Relaxed crystal structures

LaRuBN (P4/nmm), relaxed in r2SCAN:
{"group": "P4/nmm", "origin": 2, "cell": {"a": 3.786, "c": 7.855}, "sites": [["La", "2c", 0.25, 0.25, 0.3292], ["Ru", "2a", 0.75, 0.25, 0], ["B", "2c", 0.25, 0.25, 0.8413], ["N", "2c", 0.25, 0.25, 0.6537]]}

LaRuN (P42/mmc), relaxed in r2SCAN:
{"group": "P4_2/mmc", "cell": {"a": 3.809, "c": 7.477}, "sites": [["La", "2e", 0, 0, 0.25], ["Ru", "2b", 0.5, 0.5, 0], ["N", "2c", 0, 0.5, 0]]}

LaN2 (I4/mmm), relaxed in r2SCAN:
{"group": "I4/mmm", "cell": {"a": 3.741, "c": 6.249}, "sites": [["La", "2a", 0, 0, 0], ["N", "4e", 0, 0, 0.3954]]}

LaRuN2 (P4/mmm), relaxed in r2SCAN:
{"group": "P4/mmm", "cell": {"a": 3.923, "c": 3.674}, "sites": [["La", "1d", 0.5, 0.5, 0.5], ["Ru", "1a", 0, 0, 0], ["N", "2f", 0, 0.5, 0]]}

La2RuN4 (I4/mmm), relaxed in r2SCAN:
{"group": "I4/mmm", "cell": {"a": 3.842, "c": 13.109}, "sites": [["La", "4e", 0, 0, 0.3512], ["Ru", "2a", 0, 0, 0], ["N", "4c", 0, 0.5, 0], ["N", "4e", 0, 0, 0.168]]}

La2RuN3 (Immm), relaxed in PBEsol:
{"group": "Immm", "cell": {"a": 3.797, "b": 3.616, "c": 13.051}, "sites": [["La", "4i", 0, 0, 0.3508], ["Ru", "2a", 0, 0, 0], ["N", "2b", 0.5, 0, 0], ["N", "4i", 0, 0, 0.1617]]}

LaN2 (Immm), relaxed in PBEsol:
{"group": "Immm", "cell": {"a": 3.986, "b": 5.057, "c": 4.49}, "sites": [["La", "2a", 0, 0, 0], ["N", "4j", 0.5, 0, 0.3518]]}

La4N3 (Pm-3m), relaxed in PBEsol:
{"group": "Pm-3m", "cell": {"a": 5.214}, "sites": [["La", "1a", 0, 0, 0], ["La", "3c", 0, 0.5, 0.5], ["N", "3d", 0.5, 0, 0]]}

La2N (I41/amd), relaxed in PBEsol:
{"group": "I4_1/amd", "origin": 1, "cell": {"a": 5.192, "c": 10.653}, "sites": [["N", "4a", 0, 0, 0], ["La", "8e", 0, 0, 0.2351]]}

La3N2 (Immm), relaxed in r2SCAN:
{"group": "Immm", "cell": {"a": 3.69, "b": 11.449, "c": 5.366}, "sites": [["La", "2c", 0.5, 0.5, 0], ["La", "4h", 0, 0.3182, 0.5], ["N", "4g", 0, 0.3293, 0]]}
